Relaxed crystal structures

LaNiO2(OH) (Pmc21), relaxed in r2SCAN+U:
{"group": "Pmc2_1", "cell": {"a": 8.148, "b": 5.036, "c": 6.288}, "sites": [["La", "2a", 0, 0.2698, 0.57], ["La", "2b", 0.5, 0.2163, 0.3827], ["Ni", "4c", 0.743, 0.253, -0.0608], ["O", "2a", 0, 0.8208, 0.4311], ["O", "2b", 0.5, 0.6667, 0.485], ["O", "4c", 0.7995, 0.4063, 0.2617], ["O", "4c", 0.712, 0.0647, 0.6514], ["H", "4c", 0.7916, 0.208, 0.2521]]}

NiAlO2(OH) (Cmc21), relaxed in r2SCAN+U:
{"group": "Cmc2_1", "cell": {"a": 2.922, "b": 17.674, "c": 3.905}, "sites": [["Al", "4a", 0.5, 0.1179, 0.25], ["Ni", "4a", 0, 0.2067, 0.7507], ["O", "4a", 0, 0.0513, 0.2501], ["O", "4a", 0.5, 0.1304, 0.7526], ["O", "4a", 0, 0.1967, 0.2507], ["H", "4a", 0, 0.0141, 0.4403]]}

MgNiO(OH)F (P3m1), relaxed in r2SCAN+U:
{"group": "P3m1", "cell": {"a": 3.036, "c": 21.754}, "sites": [["F", "1a", 0, 0, 0], ["Mg", "1b", "1/3", "2/3", 0.0487], ["O", "1c", "2/3", "1/3", 0.0983], ["Ni", "1a", 0, 0, 0.157], ["O", "1b", "1/3", "2/3", 0.2079], ["Ni", "1c", "2/3", "1/3", 0.2656], ["O", "1a", 0, 0, 0.3165], ["Ni", "1b", "1/3", "2/3", 0.3748], ["O", "1c", "2/3", "1/3", 0.4194], ["H", "1c", "2/3", "1/3", 0.4637], ["F", "1c", "2/3", "1/3", 0.5505], ["Mg", "1a", 0, 0, 0.5996], ["O", "1b", "1/3", "2/3", 0.6439], ["H", "1b", "1/3", "2/3", 0.6881], ["F", "1b", "1/3", "2/3", 0.7752], ["Mg", "1c", "2/3", "1/3", 0.8243], ["O", "1a", 0, 0, 0.8686], ["H", "1a", 0, 0, 0.9128]]}

MgNiO(OH)F (P3m1), relaxed in HSE06:
{"group": "P3m1", "cell": {"a": 3.039, "c": 21.82}, "sites": [["F", "1a", 0, 0, 0], ["Mg", "1b", "1/3", "2/3", 0.0485], ["O", "1c", "2/3", "1/3", 0.098], ["Ni", "1a", 0, 0, 0.1562], ["O", "1b", "1/3", "2/3", 0.2066], ["Ni", "1c", "2/3", "1/3", 0.2641], ["O", "1a", 0, 0, 0.3144], ["Ni", "1b", "1/3", "2/3", 0.3725], ["O", "1c", "2/3", "1/3", 0.4165], ["H", "1c", "2/3", "1/3", 0.4606], ["F", "1c", "2/3", "1/3", 0.5488], ["Mg", "1a", 0, 0, 0.5978], ["O", "1b", "1/3", "2/3", 0.6419], ["H", "1b", "1/3", "2/3", 0.6859], ["F", "1b", "1/3", "2/3", 0.7743], ["Mg", "1c", "2/3", "1/3", 0.8233], ["O", "1a", 0, 0, 0.8675], ["H", "1a", 0, 0, 0.9114]]}

La2NiO3(OH)F (Ama2), relaxed in r2SCAN+U:
{"group": "Ama2", "cell": {"a": 5.595, "b": 5.815, "c": 13.409}, "sites": [["La", "4b", 0.25, 0.7731, 0.388], ["La", "4b", 0.25, 0.7157, 0.1123], ["Ni", "4b", 0.25, 0.2484, 0.2484], ["O", "4a", 0, 0, 0.2724], ["O", "4a", 0, 0, 0.7187], ["O", "4a", 0, 0, 0.4955], ["O", "4b", 0.25, 0.3538, 0.3973], ["F", "4b", 0.25, 0.1353, 0.0898], ["H", "4b", 0.25, 0.2057, 0.4298]]}

Mg4Ni3O5(OH)2F2 (P3m1), relaxed in r2SCAN+U:
{"group": "P3m1", "cell": {"a": 3.01, "c": 44.327}, "sites": [["F", "1a", 0, 0, 0], ["Mg", "1b", "1/3", "2/3", 0.0228], ["O", "1c", "2/3", "1/3", 0.0489], ["Mg", "1a", 0, 0, 0.0775], ["O", "1b", "1/3", "2/3", 0.1029], ["Ni", "1c", "2/3", "1/3", 0.1309], ["O", "1a", 0, 0, 0.1573], ["Ni", "1b", "1/3", "2/3", 0.1845], ["O", "1c", "2/3", "1/3", 0.211], ["Ni", "1a", 0, 0, 0.2381], ["O", "1b", "1/3", "2/3", 0.2647], ["Ni", "1c", "2/3", "1/3", 0.2916], ["O", "1a", 0, 0, 0.3182], ["Ni", "1b", "1/3", "2/3", 0.3452], ["O", "1c", "2/3", "1/3", 0.3718], ["Ni", "1a", 0, 0, 0.3988], ["O", "1b", "1/3", "2/3", 0.4257], ["Mg", "1c", "2/3", "1/3", 0.4525], ["O", "1a", 0, 0, 0.4797], ["Mg", "1b", "1/3", "2/3", 0.5071], ["O", "1c", "2/3", "1/3", 0.5342], ["Mg", "1a", 0, 0, 0.5618], ["F", "1b", "1/3", "2/3", 0.5828], ["H", "1b", "1/3", "2/3", 0.6346], ["O", "1b", "1/3", "2/3", 0.6561], ["Mg", "1c", "2/3", "1/3", 0.6805], ["O", "1a", 0, 0, 0.704], ["H", "1a", 0, 0, 0.7256], ["F", "1a", 0, 0, 0.7721], ["Mg", "1c", "2/3", "1/3", 0.7952], ["O", "1b", "1/3", "2/3", 0.818], ["H", "1b", "1/3", "2/3", 0.8396], ["F", "1b", "1/3", "2/3", 0.8861], ["Mg", "1c", "2/3", "1/3", 0.9091], ["O", "1a", 0, 0, 0.9319], ["H", "1a", 0, 0, 0.9535]]}

Mg4Ni3O5(OH)2F2 (P3m1), relaxed in r2SCAN+U:
{"group": "P3m1", "cell": {"a": 3.011, "c": 43.804}, "sites": [["F", "1a", 0, 0, 0], ["Mg", "1b", "1/3", "2/3", 0.0238], ["O", "1c", "2/3", "1/3", 0.0496], ["Mg", "1a", 0, 0, 0.0791], ["O", "1b", "1/3", "2/3", 0.1049], ["Mg", "1c", "2/3", "1/3", 0.1344], ["O", "1a", 0, 0, 0.1601], ["Mg", "1b", "1/3", "2/3", 0.1897], ["O", "1c", "2/3", "1/3", 0.2148], ["Ni", "1a", 0, 0, 0.2437], ["O", "1b", "1/3", "2/3", 0.2695], ["Ni", "1c", "2/3", "1/3", 0.298], ["O", "1a", 0, 0, 0.3238], ["Ni", "1b", "1/3", "2/3", 0.3523], ["O", "1c", "2/3", "1/3", 0.3781], ["Ni", "1a", 0, 0, 0.4066], ["O", "1b", "1/3", "2/3", 0.4324], ["Ni", "1c", "2/3", "1/3", 0.4611], ["O", "1a", 0, 0, 0.4869], ["Ni", "1b", "1/3", "2/3", 0.5154], ["O", "1c", "2/3", "1/3", 0.5414], ["Mg", "1a", 0, 0, 0.5704], ["O", "1b", "1/3", "2/3", 0.5929], ["H", "1b", "1/3", "2/3", 0.6149], ["F", "1b", "1/3", "2/3", 0.6598], ["Mg", "1c", "2/3", "1/3", 0.6838], ["O", "1a", 0, 0, 0.7063], ["H", "1a", 0, 0, 0.7282], ["F", "1a", 0, 0, 0.7732], ["Mg", "1c", "2/3", "1/3", 0.7972], ["O", "1b", "1/3", "2/3", 0.8197], ["H", "1b", "1/3", "2/3", 0.8416], ["F", "1b", "1/3", "2/3", 0.8866], ["Mg", "1c", "2/3", "1/3", 0.9106], ["O", "1a", 0, 0, 0.9332], ["H", "1a", 0, 0, 0.9551]]}

Mg7Ni5O9(OH)3F3 (P3m1), relaxed in r2SCAN+U:
{"group": "P3m1", "cell": {"a": 3.007, "c": 36.533}, "sites": [["F", "1a", 0, 0, 0], ["Mg", "1b", "1/3", "2/3", 0.0284], ["O", "1c", "2/3", "1/3", 0.0595], ["Mg", "1a", 0, 0, 0.0948], ["O", "1b", "1/3", "2/3", 0.1251], ["Ni", "1c", "2/3", "1/3", 0.1596], ["O", "1a", 0, 0, 0.1908], ["Ni", "1b", "1/3", "2/3", 0.2249], ["O", "1c", "2/3", "1/3", 0.256], ["Ni", "1a", 0, 0, 0.2906], ["O", "1b", "1/3", "2/3", 0.3216], ["Ni", "1c", "2/3", "1/3", 0.3557], ["O", "1a", 0, 0, 0.3868], ["Ni", "1b", "1/3", "2/3", 0.421], ["O", "1c", "2/3", "1/3", 0.4523], ["Mg", "1a", 0, 0, 0.4867], ["O", "1b", "1/3", "2/3", 0.5178], ["Mg", "1c", "2/3", "1/3", 0.553], ["O", "1a", 0, 0, 0.5841], ["Mg", "1b", "1/3", "2/3", 0.6195], ["O", "1c", "2/3", "1/3", 0.6466], ["H", "1c", "2/3", "1/3", 0.6729], ["F", "1c", "2/3", "1/3", 0.7272], ["Mg", "1a", 0, 0, 0.7558], ["O", "1b", "1/3", "2/3", 0.7831], ["H", "1b", "1/3", "2/3", 0.8093], ["F", "1b", "1/3", "2/3", 0.8636], ["Mg", "1c", "2/3", "1/3", 0.8922], ["O", "1a", 0, 0, 0.9195], ["H", "1a", 0, 0, 0.9457]]}

MgNiO(OH)F (P3m1), relaxed in r2SCAN+U:
{"group": "P3m1", "cell": {"a": 3.036, "c": 29.004}, "sites": [["F", "1a", 0, 0, 0], ["Mg", "1b", "1/3", "2/3", 0.0365], ["O", "1c", "2/3", "1/3", 0.0738], ["Ni", "1a", 0, 0, 0.1178], ["O", "1b", "1/3", "2/3", 0.156], ["Ni", "1c", "2/3", "1/3", 0.1993], ["O", "1a", 0, 0, 0.2373], ["Ni", "1b", "1/3", "2/3", 0.2806], ["O", "1c", "2/3", "1/3", 0.3187], ["Ni", "1a", 0, 0, 0.3625], ["O", "1b", "1/3", "2/3", 0.3959], ["H", "1b", "1/3", "2/3", 0.4292], ["F", "1b", "1/3", "2/3", 0.4942], ["Mg", "1c", "2/3", "1/3", 0.531], ["O", "1a", 0, 0, 0.5643], ["H", "1a", 0, 0, 0.5974], ["F", "1a", 0, 0, 0.6628], ["Mg", "1c", "2/3", "1/3", 0.6997], ["O", "1b", "1/3", "2/3", 0.7329], ["H", "1b", "1/3", "2/3", 0.7661], ["F", "1b", "1/3", "2/3", 0.8314], ["Mg", "1c", "2/3", "1/3", 0.8683], ["O", "1a", 0, 0, 0.9015], ["H", "1a", 0, 0, 0.9347]]}

Mg5Ni4O6(OH)3F3 (P3m1), relaxed in r2SCAN+U:
{"group": "P3m1", "cell": {"a": 3.017, "c": 29.142}, "sites": [["F", "1a", 0, 0, 0], ["Mg", "1b", "1/3", "2/3", 0.0359], ["O", "1c", "2/3", "1/3", 0.0736], ["Ni", "1a", 0, 0, 0.1171], ["O", "1b", "1/3", "2/3", 0.1558], ["Ni", "1c", "2/3", "1/3", 0.1987], ["O", "1a", 0, 0, 0.2372], ["Ni", "1b", "1/3", "2/3", 0.2801], ["O", "1c", "2/3", "1/3", 0.3186], ["Ni", "1a", 0, 0, 0.3617], ["O", "1b", "1/3", "2/3", 0.4005], ["Mg", "1c", "2/3", "1/3", 0.444], ["O", "1a", 0, 0, 0.4826], ["Mg", "1b", "1/3", "2/3", 0.5274], ["O", "1c", "2/3", "1/3", 0.5609], ["H", "1c", "2/3", "1/3", 0.5939], ["F", "1c", "2/3", "1/3", 0.6607], ["Mg", "1a", 0, 0, 0.6969], ["O", "1b", "1/3", "2/3", 0.7306], ["H", "1b", "1/3", "2/3", 0.7636], ["F", "1b", "1/3", "2/3", 0.8303], ["Mg", "1c", "2/3", "1/3", 0.8665], ["O", "1a", 0, 0, 0.9003], ["H", "1a", 0, 0, 0.9332]]}

SmNiO2(OH) (Pmc21), relaxed in r2SCAN+U:
{"group": "Pmc2_1", "cell": {"a": 7.892, "b": 4.932, "c": 6.194}, "sites": [["Sm", "2a", 0, 0.2754, 0.575], ["Sm", "2b", 0.5, 0.2117, 0.3747], ["Ni", "4c", 0.7422, 0.2537, -0.0589], ["O", "2a", 0, 0.8427, 0.4266], ["O", "2b", 0.5, 0.6468, 0.4982], ["O", "4c", 0.8093, 0.3989, 0.27], ["O", "4c", 0.7055, 0.0743, 0.6462], ["H", "4c", 0.8006, 0.1979, 0.2554]]}

MgNiO(OH)F (Pmmn), relaxed in r2SCAN+U:
{"group": "Pmmn", "origin": 2, "cell": {"a": 3.039, "b": 4.259, "c": 8.149}, "sites": [["Mg", "2b", 0.25, 0.75, 0.7681], ["Ni", "2b", 0.25, 0.75, 0.4098], ["F", "2a", 0.25, 0.25, 0.0816], ["O", "2a", 0.25, 0.25, 0.7583], ["O", "2a", 0.25, 0.25, 0.4134], ["H", "2a", 0.25, 0.25, 0.8795]]}
